Relaxed structures from a DFT study of one H2O molecule in amorphous SiOCN with 11% H (modelled as Si40O40N18C10H14)

They can include metastable forms, forms that only their symmetry keeps from distorting, and reference structures, such as a clean host or a free molecule. Many lattices were held, and may come from another functional. Learned potentials proposed many of the starting structures, and made any amorphous part.

A cell of the film with one added H2O (10 C, 16 H, 18 N, 41 O and 40 Si atoms), relaxed in r2SCAN+rVV10:
125
Lattice="11.6475 0.0188 0.1176 0.0186 11.5256 -0.0268 0.1177 -0.0266 11.4698" pbc="T T T"
O 2.378 11.372 0.008
O 0.136 4.123 0.338
H 6.224 3.093 0.379
Si 7.417 5.039 0.405
N 4.074 5.803 0.392
Si 5.236 7.092 0.61
C 9.296 5.106 0.74
O 11.589 6.922 0.734
O 7.441 9.302 0.725
Si 8.043 7.805 0.76
O 0.081 0.776 0.886
Si 10.329 3.563 0.942
Si 8.1 10.791 0.94
N 6.843 6.57 1.017
H 3.692 8.89 1.005
N 6.582 3.677 1.145
Si 11.222 10.793 1.27
C 4.414 8.383 1.653
Si 3.404 5.136 1.843
O 1.79 5.27 1.818
N 9.624 10.486 1.828
Si 0.707 6.496 2.036
H 5.126 9.155 1.956
O 7.182 0.065 2.053
O 3.999 3.654 2.149
N 9.048 7.66 2.127
O 0.675 10.249 2.187
Si 9.379 5.992 2.39
Si 5.579 3.346 2.53
H 11.322 2.212 2.748
C 10.581 3.021 2.767
N 1.68 7.771 2.81
Si 9.504 9.116 2.903
Si 3.44 7.681 3.05
O 5.644 1.814 3.085
O 3.851 6.093 3.073
H 9.652 2.571 3.151
O 8.288 5.171 3.286
C 10.963 5.997 3.269
Si 6.387 0.391 3.433
Si 0.829 9.172 3.366
O 5.353 10.667 3.662
O 5.924 4.346 3.775
N 10.865 8.785 3.9
O 8.252 9.313 3.93
Si 11.09 4.342 4.049
Si 7.034 5.384 4.281
O 6.681 6.982 4.309
H 1.801 4.013 4.353
Si 10.663 7.241 4.64
N 3.884 8.344 4.562
O 1.573 9.959 4.562
H 8.482 0.318 4.7
N 0.938 4.292 4.812
Si 7.706 8.134 4.927
Si 4.938 9.692 4.912
C 7.446 0.549 4.989
H 7.45 1.6 5.317
O 10.063 4.473 5.344
N 9.104 7.114 5.433
O 0.172 6.911 5.603
O 7.514 4.973 5.808
O 2.625 6.131 5.846
Si 1.099 5.6 5.926
C 6.563 9.235 5.93
Si 3.345 7.561 6.047
Si 2.235 10.186 6.004
N 3.924 10.591 5.992
Si 9.054 5.46 6.158
Si 7.077 11.029 6.48
O 4.727 7.225 6.793
O 1.387 11.385 6.755
N 2.337 8.681 6.918
H 6.815 3.569 7.133
O 5.779 0.234 7.323
Si 5.942 8.176 7.297
H 3.612 2.04 7.405
O 0.652 5.22 7.43
Si 4.545 10.736 7.603
O 8.186 11.065 7.658
H 6.306 2.23 7.753
N 9.529 5.225 7.785
H 2.245 3.056 7.895
O 6.644 3.113 7.973
O 6.851 7.055 8.106
Si 1.803 0.58 8.224
C 2.823 2.16 8.16
N 5.313 9.348 8.349
H 8.862 5.592 8.47
Si 11.059 4.979 8.558
Si 2.314 9.129 8.58
C 3.094 10.863 8.743
O 9.531 1.425 8.875
O 0.761 9.241 8.986
O 4.657 5.772 9.09
Si 8.871 11.458 9.072
O 9.991 10.287 9.179
N 11.559 3.489 9.331
Si 6.18 6.324 9.424
C 0.438 0.587 9.557
H 7.117 4.243 9.609
O 3.198 8.242 9.637
Si 10.763 2.013 9.753
O 11.05 6.03 9.813
Si 11.471 10.38 9.79
Si 3.506 2.347 9.899
Si 4.758 8.79 9.852
O 2.201 4.968 10.09
N 7.14 5.11 10.166
O 4.415 3.599 10.293
Si 3.826 5.112 10.318
O 4.462 1.107 10.364
Si 3.724 11.203 10.43
Si 1.116 3.806 10.478
N 5.76 7.616 10.49
H 6.92 11.239 10.585
C 7.938 0.067 10.749
H 7.848 1.146 10.931
N 2.068 2.427 10.897
O 4.756 10.062 10.881
O 9.228 7.518 10.995
Si 1.309 0.917 11.167
O 10.111 2.357 11.271
Si 10.422 6.393 11.259
O 11.443 9.959 11.35

A cell of the film with one added H2O (10 C, 16 H, 18 N, 41 O and 40 Si atoms), relaxed in r2SCAN+rVV10:
125
Lattice="11.6475 0.0188 0.1176 0.0186 11.5256 -0.0268 0.1177 -0.0266 11.4698" pbc="T T T"
O 2.376 11.379 0.017
O 0.138 4.121 0.333
H 6.222 3.106 0.374
Si 7.431 5.046 0.421
N 4.089 5.782 0.387
Si 5.236 7.085 0.613
C 9.303 5.107 0.742
O 11.589 6.921 0.739
O 7.442 9.304 0.73
Si 8.048 7.809 0.765
O 0.073 0.777 0.879
Si 10.333 3.561 0.948
Si 8.103 10.792 0.948
N 6.846 6.574 1.017
H 3.686 8.878 1.004
N 6.587 3.681 1.142
Si 11.228 10.793 1.272
C 4.411 8.375 1.653
Si 3.402 5.13 1.84
O 1.794 5.271 1.796
N 9.631 10.482 1.826
Si 0.707 6.485 2.041
H 5.123 9.148 1.951
O 7.19 0.065 2.067
O 4.003 3.638 2.136
N 9.051 7.66 2.132
O 0.686 10.27 2.201
Si 9.38 5.99 2.396
Si 5.593 3.349 2.531
H 11.349 2.236 2.749
H 2.799 2.209 2.768
C 10.574 3.012 2.763
N 1.683 7.767 2.808
Si 9.51 9.116 2.907
O 5.636 1.813 3.075
H 9.652 2.539 3.135
O 3.855 6.085 3.066
Si 3.442 7.672 3.052
H 2.031 0.916 3.161
O 2.058 1.873 3.299
O 8.273 5.176 3.274
C 10.963 5.987 3.274
Si 6.386 0.393 3.443
Si 0.834 9.167 3.365
O 5.345 10.671 3.663
O 5.917 4.359 3.765
N 10.874 8.78 3.897
O 8.26 9.327 3.931
Si 11.071 4.324 4.054
Si 7.027 5.4 4.282
O 6.683 7.003 4.283
H 1.651 3.618 4.596
Si 10.668 7.232 4.639
N 3.887 8.338 4.563
O 1.587 9.966 4.552
H 8.474 0.357 4.719
N 0.915 4.29 4.805
Si 7.71 8.143 4.922
Si 4.939 9.689 4.915
C 7.432 0.565 5.003
H 7.404 1.613 5.337
O 10.01 4.458 5.326
N 9.109 7.125 5.429
O 0.182 6.883 5.59
O 7.491 5.016 5.809
Si 1.115 5.578 5.916
O 2.639 6.119 5.85
C 6.566 9.239 5.931
Si 3.352 7.55 6.048
Si 2.236 10.176 6.005
N 3.921 10.582 5.995
Si 9.034 5.465 6.149
Si 7.068 11.039 6.492
O 4.737 7.219 6.79
O 1.379 11.37 6.755
N 2.335 8.669 6.916
O 5.772 0.216 7.336
Si 5.947 8.177 7.295
H 3.609 2.02 7.396
O 0.681 5.223 7.438
Si 4.543 10.728 7.607
O 8.188 11.063 7.663
N 9.54 5.258 7.778
H 2.242 3.042 7.884
C 2.818 2.146 8.149
O 6.865 7.067 8.111
Si 1.797 0.569 8.219
H 8.937 5.75 8.442
N 5.303 9.335 8.351
Si 11.073 4.989 8.549
Si 2.306 9.118 8.578
C 3.086 10.852 8.745
O 9.517 1.433 8.88
O 0.75 9.238 8.978
O 4.676 5.766 9.086
Si 8.863 11.458 9.08
O 9.985 10.291 9.203
N 11.559 3.491 9.325
Si 6.191 6.338 9.424
C 0.434 0.587 9.556
H 7.312 4.306 9.598
O 3.187 8.229 9.637
Si 10.76 2.017 9.752
O 11.053 6.033 9.812
Si 11.472 10.376 9.797
Si 3.501 2.335 9.885
Si 4.747 8.781 9.852
O 2.212 4.963 10.087
N 7.168 5.137 10.174
O 4.427 3.586 10.252
Si 3.838 5.102 10.309
O 4.454 1.099 10.366
Si 3.715 11.196 10.43
Si 1.118 3.808 10.474
N 5.755 7.614 10.494
H 6.913 11.247 10.598
C 7.934 0.072 10.76
H 7.849 1.15 10.948
N 2.072 2.429 10.893
O 4.743 10.052 10.884
O 9.233 7.522 10.999
Si 1.305 0.922 11.166
O 10.108 2.363 11.267
Si 10.427 6.394 11.262
O 11.468 9.95 11.357

A cell of the film with one added H2O (10 C, 16 H, 18 N, 41 O and 40 Si atoms), relaxed in r2SCAN+rVV10:
125
Lattice="11.6475 0.0188 0.1176 0.0186 11.5256 -0.0268 0.1177 -0.0266 11.4698" pbc="T T T"
O 2.378 11.372 0.011
O 0.145 4.123 0.337
H 6.225 3.111 0.375
Si 7.439 5.049 0.424
N 4.097 5.781 0.397
Si 5.241 7.087 0.617
O 11.596 6.92 0.749
O 7.449 9.304 0.733
C 9.31 5.107 0.75
Si 8.055 7.81 0.77
O 0.086 0.775 0.888
Si 8.112 10.792 0.949
Si 10.343 3.562 0.954
N 6.851 6.576 1.02
H 3.69 8.881 1.01
N 6.594 3.683 1.144
Si 11.232 10.79 1.273
C 4.415 8.377 1.658
O 1.801 5.27 1.802
N 9.635 10.486 1.833
Si 3.409 5.127 1.853
H 5.127 9.15 1.956
O 7.193 0.068 2.062
O 4.01 3.636 2.15
Si 0.715 6.483 2.051
N 9.057 7.661 2.137
O 0.688 10.235 2.18
Si 9.387 5.992 2.404
Si 5.601 3.355 2.532
H 11.349 2.217 2.756
C 10.594 3.012 2.773
N 1.688 7.76 2.82
Si 9.515 9.118 2.911
O 5.642 1.817 3.083
H 9.669 2.544 3.147
O 3.864 6.088 3.074
Si 3.447 7.673 3.058
O 8.277 5.18 3.28
C 10.969 5.987 3.284
Si 6.4 0.396 3.442
Si 0.836 9.164 3.366
H 3.124 2.206 3.477
O 5.349 10.684 3.668
O 5.927 4.359 3.77
N 10.875 8.78 3.904
O 8.261 9.329 3.933
Si 11.082 4.328 4.07
O 2.607 1.946 4.256
Si 7.031 5.403 4.288
O 6.685 7.006 4.288
Si 10.67 7.236 4.647
N 3.892 8.344 4.568
O 1.576 9.952 4.564
H 8.486 0.353 4.72
H 3.137 1.272 4.705
H 1.617 3.545 4.749
N 0.926 4.3 4.811
Si 7.712 8.145 4.924
Si 4.939 9.697 4.915
C 7.445 0.567 5
H 7.422 1.616 5.332
O 10.001 4.451 5.328
N 9.109 7.127 5.434
O 0.183 6.888 5.601
O 7.49 5.022 5.818
Si 1.12 5.585 5.923
O 2.643 6.128 5.859
C 6.566 9.245 5.931
Si 2.228 10.176 6.007
N 3.911 10.609 5.982
Si 3.359 7.554 6.053
Si 9.036 5.466 6.154
Si 7.071 11.045 6.489
O 4.745 7.222 6.794
O 1.382 11.376 6.759
N 2.349 8.677 6.923
O 5.77 0.224 7.323
Si 5.951 8.182 7.297
H 3.622 2.03 7.407
O 0.691 5.227 7.447
Si 4.542 10.736 7.602
O 8.184 11.076 7.664
N 9.548 5.263 7.783
H 2.252 3.05 7.889
O 6.87 7.074 8.116
Si 1.801 0.576 8.223
C 2.825 2.152 8.155
N 5.304 9.343 8.349
H 8.947 5.759 8.446
Si 11.081 4.993 8.555
Si 2.314 9.125 8.584
C 3.091 10.859 8.746
O 9.521 1.441 8.885
O 0.758 9.243 8.981
O 4.684 5.765 9.093
Si 8.869 11.465 9.078
O 9.992 10.297 9.18
N 11.566 3.494 9.33
Si 6.197 6.341 9.428
C 0.438 0.591 9.558
H 7.325 4.312 9.599
O 3.194 8.235 9.642
Si 10.767 2.02 9.757
O 11.06 6.035 9.819
Si 11.473 10.382 9.791
Si 3.507 2.338 9.894
Si 4.754 8.786 9.854
O 2.221 4.963 10.091
N 7.177 5.142 10.177
O 4.435 3.587 10.26
Si 3.845 5.103 10.318
O 4.461 1.102 10.37
Si 3.722 11.198 10.431
Si 1.125 3.808 10.478
N 5.76 7.618 10.497
H 6.924 11.244 10.598
C 7.944 0.07 10.76
H 7.856 1.148 10.95
N 2.076 2.427 10.898
O 4.753 10.057 10.885
O 9.241 7.521 11.005
Si 1.311 0.918 11.169
O 10.118 2.363 11.275
Si 10.435 6.394 11.27
O 11.447 9.96 11.349

A cell of the film with one added H2O (10 C, 16 H, 18 N, 41 O and 40 Si atoms), relaxed in r2SCAN+rVV10:
125
Lattice="11.6475 0.0188 0.1176 0.0186 11.5256 -0.0268 0.1177 -0.0266 11.4698" pbc="T T T"
H 6.23 3.097 0.38
O 0.144 4.119 0.366
Si 7.425 5.044 0.422
N 4.082 5.792 0.391
Si 5.233 7.09 0.612
C 9.303 5.11 0.739
O 11.594 6.921 0.735
O 7.436 9.302 0.737
Si 8.043 7.809 0.766
O 0.076 0.778 0.881
Si 10.328 3.559 0.941
Si 8.096 10.792 0.947
N 6.842 6.573 1.018
H 3.694 8.894 1.007
N 6.587 3.679 1.147
Si 11.225 10.791 1.261
C 4.414 8.382 1.653
Si 3.411 5.129 1.843
O 1.796 5.262 1.83
N 9.628 10.483 1.821
Si 0.713 6.49 2.034
H 5.13 9.149 1.957
O 7.19 0.067 2.069
O 4.004 3.647 2.15
N 9.052 7.66 2.13
O 0.678 10.249 2.18
Si 9.384 5.994 2.39
Si 5.584 3.345 2.535
H 11.309 2.213 2.752
C 10.564 3.019 2.773
N 1.685 7.765 2.802
Si 9.507 9.12 2.901
Si 3.444 7.677 3.048
O 5.647 1.814 3.088
O 3.857 6.09 3.07
H 9.635 2.564 3.153
O 8.293 5.171 3.282
C 10.97 5.998 3.272
Si 6.389 0.391 3.446
Si 0.833 9.166 3.352
O 5.356 10.663 3.663
O 5.927 4.358 3.767
N 10.87 8.786 3.894
O 8.258 9.325 3.929
Si 11.063 4.346 4.05
H 1.775 4.045 4.33
Si 7.038 5.393 4.281
O 6.691 6.995 4.283
Si 10.663 7.247 4.641
N 3.889 8.332 4.562
O 1.579 9.943 4.551
H 8.476 0.338 4.723
N 0.917 4.258 4.838
Si 7.708 8.142 4.921
Si 4.943 9.684 4.912
C 7.436 0.556 5.005
H 7.419 1.605 5.341
O 10.056 4.487 5.354
N 9.109 7.13 5.434
O 0.177 6.914 5.6
O 7.51 5.005 5.806
O 2.626 6.11 5.826
Si 1.095 5.605 5.93
C 6.564 9.231 5.931
Si 3.358 7.535 6.042
Si 2.246 10.139 5.996
N 3.919 10.573 5.986
H 0.417 2.777 6.093
H 11.71 1.284 6.223
Si 9.041 5.475 6.162
Si 7.062 11.035 6.494
O 1.377 11.319 6.745
O 11.677 2.086 6.764
O 4.743 7.193 6.779
N 2.344 8.645 6.917
O 5.763 0.211 7.331
Si 5.94 8.167 7.291
H 3.64 2.025 7.415
O 0.654 5.204 7.428
Si 4.53 10.727 7.601
O 8.178 11.062 7.666
N 9.531 5.263 7.792
H 2.273 3.058 7.887
O 6.859 7.06 8.112
Si 1.768 0.604 8.186
C 2.835 2.155 8.153
N 5.286 9.325 8.341
H 8.921 5.752 8.454
Si 11.059 4.987 8.567
Si 2.3 9.126 8.574
C 3.07 10.865 8.727
O 9.488 1.441 8.9
O 0.742 9.242 8.964
O 4.668 5.763 9.09
Si 8.851 11.463 9.084
O 9.977 10.297 9.192
N 11.545 3.516 9.366
Si 6.183 6.335 9.426
C 0.425 0.596 9.545
H 7.301 4.301 9.602
O 3.175 8.234 9.639
Si 10.756 2.022 9.735
O 11.055 6.058 9.807
Si 4.737 8.78 9.848
Si 11.466 10.386 9.782
Si 3.5 2.334 9.894
O 2.204 4.967 10.102
N 7.162 5.135 10.175
O 4.421 3.588 10.268
Si 3.83 5.102 10.317
O 4.449 1.097 10.372
Si 3.703 11.195 10.414
Si 1.113 3.809 10.494
N 5.749 7.615 10.492
H 6.9 11.233 10.603
C 7.919 0.064 10.761
H 7.829 1.142 10.948
N 2.065 2.426 10.895
O 4.735 10.054 10.871
O 9.229 7.526 11
Si 1.298 0.917 11.154
O 10.111 2.359 11.27
Si 10.426 6.402 11.258
O 11.453 9.958 11.342
O 2.477 11.339 11.465

A cell of the film with one added H2O (10 C, 16 H, 18 N, 41 O and 40 Si atoms), relaxed in r2SCAN+rVV10:
125
Lattice="11.6475 0.0188 0.1176 0.0186 11.5256 -0.0268 0.1177 -0.0266 11.4698" pbc="T T T"
H 6.264 3.088 0.349
O 0.18 4.109 0.304
Si 7.46 5.03 0.382
N 4.119 5.782 0.362
Si 5.276 7.076 0.587
C 9.339 5.096 0.714
O 11.631 6.911 0.706
Si 8.083 7.795 0.735
O 7.481 9.292 0.697
O 0.116 0.767 0.855
Si 10.372 3.554 0.913
Si 8.138 10.781 0.916
N 6.884 6.56 0.997
H 3.73 8.873 0.98
N 6.624 3.667 1.118
Si 11.26 10.783 1.241
C 4.453 8.367 1.627
Si 3.445 5.12 1.813
O 1.83 5.256 1.787
N 9.663 10.476 1.802
H 5.165 9.139 1.929
O 7.219 0.051 2.03
Si 0.75 6.483 2.007
O 4.04 3.639 2.122
N 9.089 7.649 2.101
O 0.716 10.237 2.153
Si 9.421 5.981 2.364
Si 5.62 3.332 2.503
H 11.364 2.2 2.719
C 10.624 3.01 2.737
N 1.721 7.758 2.779
Si 9.544 9.106 2.877
O 3.89 6.077 3.044
Si 3.481 7.665 3.024
O 5.68 1.801 3.054
H 9.693 2.56 3.118
C 11.006 5.986 3.241
O 8.332 5.158 3.261
Si 0.87 9.16 3.333
Si 6.422 0.379 3.41
O 5.389 10.653 3.636
O 5.967 4.333 3.748
N 10.907 8.775 3.869
O 8.292 9.305 3.903
Si 11.132 4.33 4.02
H 1.841 3.991 4.331
Si 7.077 5.371 4.256
O 6.726 6.969 4.28
N 3.925 8.327 4.535
O 1.61 9.943 4.532
Si 10.708 7.232 4.61
H 8.514 0.334 4.687
N 0.978 4.277 4.785
Si 7.745 8.126 4.9
Si 4.975 9.678 4.887
C 7.472 0.545 4.968
H 7.444 1.594 5.302
O 10.105 4.46 5.317
N 9.149 7.109 5.404
O 0.214 6.896 5.574
O 7.562 4.966 5.785
O 2.67 6.113 5.811
Si 1.144 5.587 5.895
C 6.603 9.222 5.906
Si 3.389 7.542 6.019
Si 2.269 10.163 5.977
N 3.952 10.567 5.964
Si 9.102 5.46 6.125
Si 7.1 11.028 6.46
O 1.418 11.362 6.728
O 4.771 7.201 6.76
N 2.371 8.656 6.892
O 5.803 0.193 7.298
H 7.142 3.559 7.269
Si 5.981 8.158 7.269
H 3.67 2.004 7.383
O 0.705 5.213 7.405
Si 4.577 10.71 7.576
O 8.226 11.072 7.626
N 9.58 5.22 7.754
H 2.301 3.033 7.856
C 2.871 2.134 8.127
H 8.091 2.647 8.086
O 7.2 3.036 8.086
O 6.898 7.046 8.082
Si 1.842 0.561 8.191
N 5.336 9.317 8.323
H 8.922 5.609 8.435
Si 11.111 4.976 8.53
Si 2.345 9.107 8.553
C 3.125 10.839 8.717
O 9.552 1.438 8.843
O 0.789 9.227 8.955
Si 8.898 11.449 9.046
O 4.714 5.754 9.061
O 10.026 10.29 9.149
N 11.603 3.48 9.299
Si 6.231 6.32 9.404
C 0.471 0.578 9.525
H 7.233 4.263 9.557
O 3.223 8.216 9.614
Si 10.807 2.007 9.726
O 11.092 6.023 9.786
Si 4.784 8.766 9.826
Si 11.507 10.37 9.761
Si 3.553 2.323 9.865
O 2.251 4.952 10.058
N 7.196 5.115 10.146
O 4.464 3.578 10.247
O 4.495 1.083 10.348
Si 3.877 5.092 10.286
Si 1.165 3.792 10.448
Si 3.755 11.181 10.402
N 5.796 7.604 10.468
H 6.956 11.236 10.559
C 7.975 0.062 10.726
H 7.883 1.141 10.911
N 2.112 2.412 10.864
O 4.783 10.038 10.856
O 9.27 7.51 10.97
Si 1.346 0.906 11.137
O 10.149 2.35 11.239
Si 10.463 6.384 11.233
O 11.475 9.95 11.32
O 2.523 11.325 11.447

A cell of the film with one added H2O (10 C, 16 H, 18 N, 41 O and 40 Si atoms), relaxed in r2SCAN+rVV10:
125
Lattice="11.6475 0.0188 0.1176 0.0186 11.5256 -0.0268 0.1177 -0.0266 11.4698" pbc="T T T"
O 2.341 11.384 0.011
O 0.109 4.136 0.337
H 6.191 3.113 0.384
Si 7.395 5.056 0.43
N 4.052 5.801 0.389
Si 5.204 7.099 0.618
C 9.271 5.122 0.747
O 11.56 6.936 0.735
O 7.407 9.317 0.739
Si 8.013 7.823 0.771
O 0.047 0.795 0.885
Si 10.304 3.578 0.949
N 6.813 6.586 1.025
H 3.661 8.9 1.011
Si 8.068 10.805 0.96
N 6.553 3.693 1.151
Si 11.196 10.81 1.276
C 4.383 8.392 1.658
Si 3.374 5.144 1.844
O 1.761 5.285 1.811
N 9.598 10.499 1.829
Si 0.681 6.512 2.037
H 5.098 9.161 1.959
O 7.158 0.081 2.076
O 3.97 3.662 2.15
N 9.02 7.678 2.135
O 0.652 10.269 2.19
Si 9.352 6.011 2.397
Si 5.548 3.36 2.539
H 11.302 2.23 2.76
C 10.559 3.037 2.769
N 1.654 7.784 2.808
Si 9.48 9.136 2.911
O 5.614 1.83 3.091
O 3.82 6.103 3.071
Si 3.413 7.691 3.056
H 9.637 2.583 3.165
O 8.259 5.187 3.285
C 10.937 6.016 3.273
Si 0.805 9.188 3.365
Si 6.359 0.409 3.454
O 5.326 10.68 3.67
O 5.893 4.374 3.77
N 10.843 8.802 3.9
O 8.228 9.339 3.936
Si 11.069 4.36 4.041
Si 7.004 5.408 4.284
O 6.66 7.01 4.297
H 1.765 3.946 4.413
Si 10.643 7.262 4.644
N 3.864 8.349 4.568
O 1.557 9.958 4.562
H 8.453 0.411 4.748
N 0.907 4.317 4.81
Si 7.681 8.158 4.929
Si 4.911 9.703 4.919
C 7.4 0.584 5.015
O 10.031 4.487 5.344
H 7.347 1.63 5.354
N 9.085 7.141 5.438
O 0.15 6.922 5.605
O 7.484 5.013 5.806
Si 1.08 5.614 5.928
O 2.608 6.134 5.853
C 6.54 9.25 5.94
Si 2.207 10.183 6.008
N 3.892 10.592 5.999
H 10.281 2.743 6.119
Si 3.328 7.564 6.053
O 10.564 1.821 6.236
Si 9.015 5.49 6.153
Si 7.038 11.054 6.496
O 4.714 7.225 6.791
O 1.352 11.365 6.763
N 2.313 8.676 6.925
H 10.011 1.49 6.958
O 5.742 0.225 7.345
Si 5.918 8.187 7.301
H 3.576 2.033 7.399
O 0.632 5.235 7.435
Si 4.51 10.739 7.611
O 8.162 11.092 7.668
N 9.503 5.238 7.78
H 2.204 3.052 7.882
O 6.836 7.076 8.117
Si 1.76 0.584 8.213
C 2.784 2.159 8.151
N 5.271 9.344 8.356
H 8.866 5.667 8.456
Si 11.037 4.996 8.559
Si 2.277 9.134 8.584
C 3.054 10.867 8.748
O 9.471 1.441 8.903
O 0.719 9.25 8.983
O 4.645 5.781 9.09
Si 8.818 11.457 9.102
O 9.947 10.299 9.211
N 11.524 3.505 9.337
Si 6.158 6.351 9.431
C 0.398 0.599 9.557
H 7.214 4.29 9.626
O 3.156 8.244 9.647
Si 10.734 2.026 9.761
O 11.013 6.049 9.811
Si 11.439 10.389 9.799
Si 3.468 2.347 9.887
Si 4.716 8.796 9.858
O 2.179 4.977 10.089
N 7.13 5.143 10.18
O 4.393 3.6 10.255
Si 3.805 5.116 10.313
O 4.423 1.114 10.368
Si 3.685 11.209 10.431
Si 1.089 3.818 10.479
N 5.726 7.628 10.499
H 6.869 11.261 10.616
C 7.89 0.082 10.774
N 2.039 2.439 10.894
O 4.718 10.069 10.887
H 7.811 1.162 10.956
O 9.197 7.536 11.003
Si 1.276 0.929 11.166
O 10.077 2.375 11.274
Si 10.392 6.41 11.263
O 11.427 9.97 11.359

A cell of the film with one added H2O (10 C, 16 H, 18 N, 41 O and 40 Si atoms), relaxed in r2SCAN+rVV10:
125
Lattice="11.8071 -0.0246 -0.1788 -0.0242 11.4162 0.0065 -0.1796 0.0069 11.4107" pbc="T T T"
O 5.897 7.715 -0.061
Si 10.047 10.132 -0.092
C 0.737 0.797 0.049
C 2.246 3.484 0.045
Si 5.212 6.204 -0.035
Si 7.704 4.764 0.35
Si 9.021 7.557 0.309
C 3.325 6.579 0.352
Si 10.775 3.935 0.464
N 1.545 9.347 0.649
H 3.846 10.59 0.562
C 4.285 9.599 0.652
O 3.999 1.272 0.753
N 6.097 5.081 1.04
Si 1.276 2.335 1.1
Si 2.961 8.412 1.133
Si 2.64 5.11 1.323
H 5.148 9.642 1.33
C 9.186 4.32 1.382
N 10.849 10.021 1.421
Si 0.689 10.667 1.378
O 11.754 3.085 1.5
H 9.049 3.374 1.923
N 9.199 7.689 1.989
H 9.296 5.114 2.133
Si 3.858 1.646 2.32
O 2.304 2.209 2.394
Si 5.394 4.232 2.402
O 3.857 4.752 2.373
H 0.321 5.42 2.374
O 5.137 2.606 2.536
Si 10.461 8.732 2.51
H 8.351 7.725 2.571
C 1.364 5.539 2.662
O 2.728 8.084 2.71
O 1.27 11.093 2.846
O 0.039 7.964 2.914
Si 1.442 7.272 3.309
O 3.798 0.431 3.387
H 1.561 4.802 3.451
H 8.391 1.819 3.635
O 6.859 7.369 3.709
N 6.382 4.426 3.751
H 6.023 7.845 3.817
H 6.684 5.399 3.877
O 9.908 9.265 3.946
Si 2.343 0.051 4.076
H 9.301 3.265 4.063
C 8.615 2.507 4.466
H 1.685 2.312 4.577
H 7.276 7.336 4.607
O 10.354 0.278 4.896
O 1.569 7.559 4.916
O 2.557 10.079 4.904
Si 7.051 3.403 4.966
C 1.692 1.405 5.195
Si 10.435 10.108 5.203
H 0.631 1.162 5.329
Si 1.591 9.018 5.643
Si 9.546 1.477 5.679
O 6.034 2.343 5.691
O 0.126 9.687 5.719
H 8.985 7.666 6.038
O 7.474 4.506 6.059
H 0.739 6.33 6.156
N 8.123 7.151 6.223
O 9.486 9.762 6.479
O 10.68 2.257 6.561
O 9.953 5.065 6.623
O 8.49 0.727 6.677
Si 8.413 5.53 6.816
Si 2.335 1.939 6.879
N 0.757 5.67 6.926
O 3.9 1.57 7.009
N 6.808 9.779 6.957
O 2.385 3.563 7.065
O 5.604 7.333 7.12
O 2.068 8.713 7.133
Si 5.449 1.978 7.163
O 3.575 5.903 7.249
Si 7.038 8.083 7.208
Si 8.313 10.63 7.218
Si 2.214 5.086 7.577
Si 11.214 5.163 7.647
O 4.056 10.303 7.767
O 6.065 0.663 7.889
Si 11.51 2.136 7.958
N 1.212 1.324 8.101
O 5.812 3.218 8.138
Si 5.631 10.528 8.065
Si 4.601 6.696 8.248
O 8.001 5.386 8.37
Si 2.871 9.353 8.371
N -0.033 3.761 8.721
O 10.687 6.251 8.76
N 7.569 7.923 8.843
O 8.473 10.514 8.831
O 10.662 1.173 8.956
N 2.095 5.312 9.3
C 3.697 7.994 9.283
N 1.767 10.219 9.403
Si 7.309 6.368 9.467
Si 1.629 0.511 9.628
Si 5.839 3.903 9.596
C 5.519 5.721 9.571
Si 7.617 9.408 9.694
N 5.952 9.928 9.669
O 3.08 1.236 9.816
Si 0.992 4.264 10.118
Si 2.435 6.833 10.071
N 0.882 7.585 10.095
Si 11.308 6.575 10.226
O 11.049 9.806 10.194
Si 0.768 9.245 10.449
O 4.729 3.151 10.493
O 7.22 3.745 10.499
Si 4.863 8.896 10.542
Si 10.635 1.256 10.579
O 10.164 2.779 10.832
Si 3.458 2.324 10.951
N 7.997 6.263 11.027
O 9.475 0.278 11.125
N 8.471 9.16 11.136
N -0.181 5.086 11.16
O 10.392 7.397 11.242
